Relaxed point defects in MgGeZnO4 (P4122)

Each is one defect in a periodic cell, named by the atoms that it adds and removes. Nearby atoms may have rearranged, and its site needn't be the most stable one. Unless it was free, the lattice is the bulk crystal's, which may come from another functional.

One interstitial Au atom (AuGe16Mg16O64Zn16, charge +3), loosely relaxed in r2SCAN:
113
Lattice="5.8943 5.8943 -8.2564 5.8943 -5.8943 -8.2564 -5.8943 5.8943 -8.2564" pbc="T T T"
Mg 4.444 5.924 -22.724
O 4.324 3.09 -20.815
Mg 5.911 4.45 -20.714
O 4.326 5.74 -20.678
O 7.469 3.05 -20.564
Zn 4.422 7.363 -19.613
Ge 7.352 2.93 -18.68
O 2.894 4.307 -18.74
O 6.125 4.335 -18.677
O 6.086 1.597 -18.559
Ge 1.585 2.854 -18.63
O 2.915 1.499 -18.455
O 8.728 1.568 -18.436
O 2.836 7.448 -18.389
Zn 4.557 4.37 -17.679
O 1.755 2.759 -16.7
O 7.576 2.91 -16.696
Ge 8.778 1.375 -16.559
O 1.429 5.953 -16.571
O 1.566 8.682 -16.642
O 1.622 0.155 -16.513
O 4.405 0.17 -16.495
O 7.423 0.175 -16.536
O 10.228 0.261 -16.531
Mg 0.068 1.429 -16.505
Ge 3.027 1.369 -16.51
Mg 5.912 1.508 -16.511
Au 0.007 4.446 -16.485
O 4.171 5.966 -16.464
Ge 2.981 7.44 -16.508
O 4.354 2.887 -16.328
Zn 2.578 4.434 -16.003
Zn 7.249 4.425 -15.355
O 8.954 1.614 -14.673
O 3.122 1.546 -14.598
O 3.042 7.447 -14.628
O -0.193 1.627 -14.482
O 5.758 1.574 -14.463
O -0.288 4.414 -14.497
O -0.233 7.495 -14.485
O -0.196 10.252 -14.481
Mg 4.488 -0.016 -14.436
Ge -1.504 2.938 -14.385
Ge 4.478 2.905 -14.352
O 8.953 -1.515 -14.312
O 5.683 4.328 -14.348
Mg 4.426 5.91 -14.331
O 3.125 4.286 -14.222
Zn 1.495 1.502 -13.463
Zn 1.433 7.332 -13.462
Zn 7.377 1.462 -13.402
O 1.585 -0.177 -12.455
O 4.325 3.036 -12.464
O -1.566 3.078 -12.532
Mg 5.881 -1.483 -12.355
Ge 2.956 -1.449 -12.441
Ge 8.86 -1.43 -12.413
O 4.339 -0.201 -12.385
O 7.461 -0.196 -12.377
Ge -2.961 4.453 -12.352
Mg 0.017 4.456 -12.402
O -1.575 5.701 -12.394
O 1.57 5.714 -12.38
Ge 2.941 4.44 -12.335
Mg 5.879 4.424 -12.316
O 4.32 5.702 -12.319
O 7.471 -2.822 -12.231
O 7.479 3.048 -12.217
O 1.555 3.066 -12.24
Zn -1.422 7.372 -11.403
Zn 4.398 1.431 -11.307
O 2.782 -1.584 -10.552
O -3.058 4.291 -10.452
Mg 7.404 0.041 -10.401
Mg 1.432 0.051 -10.438
O 0.159 4.327 -10.359
O 2.795 4.326 -10.443
O 6.138 -4.326 -10.285
O 0.144 1.561 -10.296
O 6.081 1.558 -10.295
Ge 7.331 2.941 -10.317
Ge 1.401 2.955 -10.336
O 6.091 4.319 -10.287
Mg -4.406 5.864 -10.298
Mg 1.429 5.887 -10.342
O 6.207 -1.605 -10.222
O 2.78 1.599 -10.156
Zn -1.453 4.422 -9.296
Zn 4.411 4.47 -9.315
Zn 3.338 -1.284 -8.796
O 1.48 2.838 -8.404
O 1.579 0.116 -8.304
Mg -0.028 1.394 -8.261
Mg 5.821 1.547 -8.27
O 4.195 0.318 -8.189
Ge 2.86 1.58 -8.236
O 4.442 -2.873 -8.096
O -1.542 2.811 -8.109
O 4.261 2.91 -8.111
Zn -4.416 4.417 -7.205
Zn 1.451 4.424 -7.207
O 2.982 1.664 -6.329
O -0.196 1.533 -6.218
Ge -1.422 2.94 -6.178
Ge 4.422 3 -6.209
O -0.163 4.299 -6.153
Mg 4.311 0.115 -6.116
O -2.796 4.305 -6.075
O 3.019 -1.565 -6.031
Zn 1.43 1.458 -5.129
O -1.566 3.042 -4.28
O 1.561 -0.192 -4.092
Zn -1.429 1.481 -3.058

One interstitial Au atom (AuGe16Mg16O64Zn16, charge +1), loosely relaxed in r2SCAN:
113
Lattice="5.8943 5.8943 -8.2564 5.8943 -5.8943 -8.2564 -5.8943 5.8943 -8.2564" pbc="T T T"
Mg 4.463 5.903 -22.706
O 4.314 3.076 -20.81
O 4.348 5.712 -20.663
Mg 5.884 4.373 -20.612
O 7.482 3.013 -20.473
O 2.835 4.348 -18.752
O 6.086 1.55 -18.554
Ge 7.35 2.927 -18.564
O 6.075 4.292 -18.553
O 2.856 1.584 -18.482
O 2.876 7.601 -18.516
O 8.741 1.558 -18.414
Zn 4.396 4.443 -17.525
O 1.648 6.332 -16.838
O 1.597 2.739 -16.706
O 1.6 8.845 -16.729
O 1.583 0.169 -16.575
Ge 2.973 1.408 -16.597
O 7.479 2.819 -16.646
O 4.33 6.14 -16.553
Ge 3.019 7.487 -16.61
O 4.336 0.18 -16.489
O 7.475 0.187 -16.518
O 10.231 0.2 -16.493
Ge 8.846 1.446 -16.516
Mg 5.904 1.458 -16.507
O 4.316 2.815 -16.353
Au 0.798 5.226 -15.557
Zn 1.55 3.109 -14.769
O 3.047 7.511 -14.672
O 8.962 1.548 -14.586
O 2.983 1.587 -14.591
O -0.099 1.624 -14.462
O 5.693 1.556 -14.452
O 5.706 4.351 -14.471
Mg 4.385 5.911 -14.507
O -0.207 7.539 -14.492
Mg 4.402 -0.003 -14.436
Ge 4.492 2.956 -14.442
O -0.17 10.254 -14.428
O 3.051 -1.568 -14.277
O 8.966 -1.537 -14.312
O 3.093 4.269 -14.268
O -0.249 4.228 -14.229
Zn 1.465 7.338 -13.458
Zn 7.349 1.5 -13.41
Zn 1.441 1.289 -13.188
O -1.621 3.061 -12.53
O 4.348 3.072 -12.528
Ge 2.967 -1.51 -12.352
Mg 5.895 -1.454 -12.402
Ge 8.85 -1.439 -12.404
O 4.299 -0.191 -12.387
O 7.47 -0.173 -12.433
Ge 2.975 4.464 -12.371
Mg 5.893 4.483 -12.423
O -1.577 5.741 -12.412
O 1.569 5.696 -12.371
O 4.317 5.74 -12.434
O 7.47 -2.804 -12.255
O 1.557 -0.297 -12.283
O 1.57 3.048 -12.263
O 7.455 3.123 -12.284
Mg -0.042 4.453 -12.285
Zn -1.439 1.464 -11.372
Zn 4.411 1.476 -11.368
Zn -1.44 7.392 -11.374
Mg 7.371 0.084 -10.462
O 2.837 4.32 -10.485
O -3.06 4.399 -10.515
O 2.853 -1.61 -10.443
O 6.096 -1.531 -10.354
O 6.082 1.655 -10.394
Ge 7.352 3.026 -10.375
O 6.073 4.391 -10.381
O 6.084 -4.291 -10.347
Ge 7.352 -2.911 -10.345
Mg 1.467 -0.039 -10.267
O 0.207 1.566 -10.334
Ge 1.458 2.947 -10.322
O 0.199 4.327 -10.317
Mg 1.481 5.894 -10.314
O 2.82 1.585 -10.185
Zn 4.464 -1.439 -9.271
Zn -1.479 4.464 -9.329
Zn 4.44 4.473 -9.323
Mg 5.863 1.646 -8.366
O 1.565 2.854 -8.418
Mg 5.887 -4.457 -8.329
O 1.567 0.212 -8.259
O 4.303 0.261 -8.277
Mg 0.012 1.484 -8.264
Ge 2.928 1.497 -8.267
O 4.335 -3.052 -8.071
O -1.528 2.899 -8.131
O 4.296 2.905 -8.129
Zn 1.456 -1.447 -7.251
Zn 1.461 4.438 -7.216
Zn -4.421 4.46 -7.221
O 3.041 1.63 -6.363
Ge 4.351 -2.977 -6.162
Mg 4.354 0.08 -6.175
O -0.208 1.584 -6.224
Ge -1.453 2.965 -6.199
Ge 4.433 3.003 -6.215
O -0.193 4.34 -6.182
O 3.051 -1.552 -6.067
Zn 1.443 1.515 -5.189
O -1.559 3.053 -4.285
Ge 2.93 -1.405 -4.153
O 1.564 -0.141 -4.169
Zn -1.468 1.469 -3.104
Mg 1.464 0.045 -2.123

One interstitial Au atom (AuGe16Mg16O64Zn16, charge +2, atomic moments summing to 0.9 μB), loosely relaxed in r2SCAN:
113
Lattice="5.8943 5.8943 -8.2564 5.8943 -5.8943 -8.2564 -5.8943 5.8943 -8.2564" pbc="T T T"
Mg 4.471 5.883 -22.71
O 4.36 5.7 -20.669
Mg 5.886 4.356 -20.606
O 7.486 3.012 -20.463
O 2.838 4.353 -18.761
Ge 7.347 2.92 -18.553
O 6.079 1.548 -18.548
O 2.839 1.608 -18.459
O 6.079 4.288 -18.548
O 2.874 7.596 -18.516
O 8.741 1.553 -18.409
Zn 4.401 4.451 -17.535
O 1.647 6.333 -16.845
O 1.568 2.805 -16.681
O 1.608 8.848 -16.739
O 1.572 0.201 -16.564
Ge 2.966 1.429 -16.582
O 7.479 2.815 -16.638
O 4.328 6.145 -16.558
Ge 3.035 7.502 -16.615
O 4.321 0.193 -16.486
O 7.472 0.181 -16.512
O 10.233 0.197 -16.489
Ge 8.84 1.436 -16.512
Mg 5.902 1.455 -16.503
O 4.303 2.826 -16.355
Au 0.825 5.224 -15.568
Zn 7.341 4.436 -15.502
Zn 1.516 3.053 -14.714
O 3.042 7.513 -14.681
O 8.967 1.539 -14.582
O 2.977 1.601 -14.586
O -0.097 1.629 -14.451
O 5.683 1.569 -14.451
Ge 4.477 2.962 -14.458
O 5.679 4.362 -14.478
Mg 4.382 5.927 -14.511
O -0.166 7.47 -14.522
Ge -1.45 8.874 -14.474
Mg 4.405 -0.002 -14.436
O -0.155 10.215 -14.434
O 3.055 -1.569 -14.28
O 8.979 -1.557 -14.318
O 3.022 4.307 -14.298
O -0.242 4.245 -14.242
Zn 7.345 1.499 -13.418
Zn 1.489 7.365 -13.43
Zn 1.433 1.274 -13.147
O 4.316 3.094 -12.558
O -1.57 8.944 -12.566
O -1.615 3.063 -12.531
Ge 2.973 -1.514 -12.355
Mg 5.898 -1.446 -12.409
Ge 8.855 -1.443 -12.416
O 4.299 -0.189 -12.391
O 7.478 -0.176 -12.449
Ge 2.953 4.478 -12.373
Mg 5.882 4.494 -12.427
O -1.585 5.737 -12.402
O 1.549 5.702 -12.375
O 4.297 5.747 -12.443
O 7.472 -2.801 -12.256
O 1.557 -0.315 -12.277
O 1.562 3.05 -12.262
O 7.45 3.128 -12.291
Mg -0.052 4.452 -12.27
Zn -1.433 1.453 -11.374
Zn 4.415 1.485 -11.395
Zn -1.45 7.385 -11.355
Mg 7.38 0.093 -10.488
O 2.834 4.319 -10.488
O -3.064 4.404 -10.511
O 2.852 -1.618 -10.445
O 6.085 1.661 -10.411
Ge 7.352 3.037 -10.386
O 6.066 4.396 -10.383
O 6.082 -4.272 -10.341
Ge 7.35 -2.894 -10.349
O 6.1 -1.511 -10.344
Mg 1.476 -0.048 -10.265
O 0.218 1.558 -10.334
Ge 1.462 2.944 -10.312
O 0.201 4.321 -10.307
Mg 1.472 5.893 -10.304
O 2.844 1.573 -10.18
Zn 4.445 -1.47 -9.296
Zn -1.477 4.476 -9.321
Zn 4.435 4.476 -9.322
Mg 5.874 1.676 -8.397
O 1.585 2.841 -8.415
Mg 5.874 -4.444 -8.331
O 1.602 0.2 -8.256
O 4.372 0.221 -8.256
Mg 0.028 1.477 -8.262
Ge 2.953 1.484 -8.271
O 4.335 -3.052 -8.062
O -1.517 2.903 -8.134
O 4.307 2.888 -8.13
Zn 1.466 4.431 -7.214
Zn -4.407 4.468 -7.23
O 3.059 1.618 -6.367
Ge 4.339 -2.981 -6.158
O -0.204 1.585 -6.228
Ge -1.444 2.97 -6.203
O -0.189 4.343 -6.185
O 3.047 -1.558 -6.061
Mg 4.325 0.068 -6.149
Zn 1.443 1.519 -5.19
O -1.554 3.054 -4.287
O 1.56 -0.135 -4.168
Ge 2.921 -1.405 -4.147
Zn -1.471 1.474 -3.103
Mg 1.455 0.055 -2.119

One interstitial Au atom (AuGe16Mg16O64Zn16, charge +4, atomic moments summing to 0.9 μB), loosely relaxed in r2SCAN:
113
Lattice="5.8943 5.8943 -8.2564 5.8943 -5.8943 -8.2564 -5.8943 5.8943 -8.2564" pbc="T T T"
O 4.313 3.079 -20.816
Mg 5.912 4.443 -20.723
O 4.324 5.732 -20.686
O 7.467 3.042 -20.576
O 2.868 4.322 -18.758
Ge 1.539 2.89 -18.656
Ge 7.348 2.923 -18.698
O 6.129 4.335 -18.682
O 6.073 1.602 -18.553
O 2.88 1.567 -18.399
O 8.712 1.561 -18.431
O 2.852 7.457 -18.393
Zn 4.543 4.385 -17.726
O 1.622 2.887 -16.698
O 7.574 2.912 -16.692
Ge 8.746 1.35 -16.556
O 1.428 5.935 -16.587
O 1.589 8.693 -16.643
O 1.599 0.203 -16.502
O 4.383 0.19 -16.5
O 7.387 0.171 -16.531
O 10.201 0.243 -16.533
Mg 0.02 1.42 -16.516
Ge 3.012 1.385 -16.483
Mg 5.888 1.524 -16.517
Au 0.008 4.457 -16.494
O 4.183 5.973 -16.475
Ge 3.02 7.473 -16.522
O 4.278 2.914 -16.336
Zn 2.654 4.496 -16.007
Zn 7.251 4.397 -15.306
O 8.946 1.616 -14.681
O 3.094 1.564 -14.596
O 3.051 7.447 -14.642
Mg 10.33 0.018 -14.473
O -0.203 1.618 -14.487
O 5.736 1.595 -14.477
O -0.265 4.396 -14.497
O -0.216 7.484 -14.481
Ge -1.458 8.877 -14.463
O -0.199 10.243 -14.496
Mg 4.481 -0.012 -14.447
Ge -1.505 2.927 -14.375
O 8.955 -1.544 -14.329
Ge 4.458 2.918 -14.333
O 5.667 4.337 -14.344
Mg 4.428 5.924 -14.31
Mg -1.549 5.994 -14.337
O 3.114 4.293 -14.206
Zn 1.45 7.318 -13.457
Zn 1.473 1.499 -13.45
Zn 7.36 1.479 -13.413
Ge 2.957 -1.453 -12.454
O 1.583 -0.186 -12.467
O 4.327 3.04 -12.454
O -1.558 3.076 -12.524
Mg 5.875 -1.464 -12.389
Ge 8.854 -1.428 -12.433
O 4.333 -0.196 -12.406
O 7.459 -0.188 -12.403
Mg 0.024 4.441 -12.375
O -1.566 5.702 -12.363
O 1.567 5.707 -12.367
Ge 2.939 4.44 -12.318
Mg 5.88 4.436 -12.305
Ge -2.956 4.454 -12.336
O 4.316 5.704 -12.304
O 7.457 -2.816 -12.25
O 1.563 3.053 -12.221
O 7.48 3.058 -12.215
Zn -1.45 1.459 -11.358
Zn -1.442 7.382 -11.379
Zn 4.422 1.422 -11.32
O 2.787 -1.597 -10.567
Mg 1.454 0.038 -10.457
Mg 7.413 0.064 -10.427
O -3.059 4.307 -10.44
O 2.796 4.315 -10.426
O 6.121 -4.306 -10.288
O 0.168 1.54 -10.288
O 6.091 1.569 -10.289
Ge 1.415 2.943 -10.322
Ge 7.338 2.953 -10.315
O 0.165 4.309 -10.341
O 6.097 4.33 -10.274
Mg -4.415 5.884 -10.294
Mg 1.413 5.88 -10.335
O 6.172 -1.562 -10.243
O 2.82 1.563 -10.14
Zn -1.447 4.436 -9.291
Zn 4.412 4.443 -9.312
Zn 3.258 -1.347 -8.777
O 1.511 2.808 -8.398
O 1.65 0.082 -8.295
Mg 0.002 1.376 -8.255
Mg 5.868 1.554 -8.258
O 4.306 0.191 -8.172
Ge 2.893 1.551 -8.245
O 4.453 -2.858 -8.094
O -1.505 2.819 -8.115
O 4.286 2.85 -8.12
Zn -4.412 4.429 -7.204
Zn 1.449 4.409 -7.221
O 3.013 1.612 -6.352
O -0.184 1.533 -6.223
Ge -1.412 2.943 -6.185
O -0.164 4.307 -6.171
O -2.794 4.305 -6.089
O 3.036 -1.566 -6.015
Zn 1.439 1.453 -5.143
O -1.563 3.044 -4.291
O 1.572 -0.181 -4.085
Zn -1.449 1.489 -3.06
